Relaxed structures: CdS0.625Se0.375/MgS0.3125Te0.6875 on ZnTe(001)

Each layer is strained to the substrate's lattice, and an alloy is one quasirandom cell.

A superlattice of the two layers (Cd24Mg24S26Se7Te15), relaxed in r2SCAN:
96
Lattice="8.6083 0 0 0 8.6083 0 0 0 36.1578" pbc="T T T"
Cd 0.036 4.316 0.56
Cd 0.008 8.606 0.629
Cd 4.273 4.438 0.706
Cd 4.3 8.494 0.777
S 6.503 4.325 2.026
S 2.106 4.326 2.092
S 2.107 8.591 2.105
S 6.504 8.59 2.084
Cd 2.145 2.151 3.485
Cd 6.466 2.164 3.459
Cd 6.542 6.445 3.482
Cd 2.07 6.459 3.512
S 4.313 2.128 4.879
S 8.602 2.13 4.9
Se 4.314 6.478 4.938
S 8.601 6.479 4.987
Cd 4.306 4.224 6.344
Cd 0 4.28 6.296
Cd 8.607 0.026 6.396
Cd 4.307 0.079 6.442
S 2.137 0.029 7.844
S 6.472 0.028 7.842
Se 2.137 4.276 7.861
Se 6.473 4.276 7.862
Cd 2.151 6.518 9.299
Cd 6.458 6.52 9.293
Cd 2.089 2.09 9.378
Cd 6.519 2.087 9.371
Se 4.308 2.139 10.848
S 8.604 2.137 10.856
Se 4.308 6.463 10.854
Se 8.604 6.462 10.858
Cd 8.603 0.059 12.346
Cd 8.585 4.235 12.338
Cd 4.308 0.003 12.41
Cd 4.323 4.294 12.402
S 2.133 0.025 13.759
S 6.474 0.025 13.778
S 2.132 4.268 13.759
S 6.474 4.267 13.831
Cd 2.108 6.452 15.109
Cd 2.149 2.144 15.209
Cd 6.502 6.483 15.172
Cd 6.457 2.108 15.274
S 0.028 6.495 16.6
Se 4.278 6.503 16.646
S 0.027 2.098 16.669
S 4.274 2.096 16.67
Mg 0.006 4.324 17.793
Mg 4.298 4.236 17.906
Mg 0.148 8.566 17.998
Mg 4.142 0.059 18.119
Te 2.109 4.334 19.542
Te 6.498 4.34 19.549
S 2.1 8.575 19.554
Te 6.495 8.57 19.616
Mg 1.956 1.987 20.985
Mg 2.141 6.611 21.131
Mg 6.653 2.183 21.228
Mg 6.468 6.421 21.37
S 0.083 2.16 22.601
Te 4.227 2.181 22.561
S 0.078 6.446 22.576
S 4.231 6.44 22.558
Mg 0.034 8.598 23.848
Mg 0.195 4.318 23.965
Mg 4.28 8.436 23.982
Mg 4.114 4.489 24.108
S 2.118 4.337 25.579
Te 6.49 4.328 25.576
Te 2.117 8.588 25.642
Te 6.495 8.591 25.581
Mg 2.154 2.354 27.098
Mg 2.124 6.263 27.139
Mg 6.454 2.142 27.3
Mg 6.46 6.473 27.33
Te 0.068 2.128 28.943
Te 4.235 2.129 28.945
Te 0.057 6.476 28.947
Te 4.229 6.48 28.952
Mg 4.302 4.302 30.633
Mg 8.603 4.314 30.608
Mg 0.204 8.583 30.733
Mg 4.079 0.002 30.768
Te 6.468 8.569 32.238
Te 2.132 4.345 32.334
Te 6.469 4.358 32.334
S 2.118 8.57 32.321
Mg 1.961 1.98 33.755
Mg 6.653 2.129 33.911
Mg 2.15 6.624 33.94
Mg 6.45 6.5 34.093
S 0.048 2.121 35.307
Te 4.266 2.129 35.296
S 0.033 6.496 35.292
S 4.266 6.498 35.31
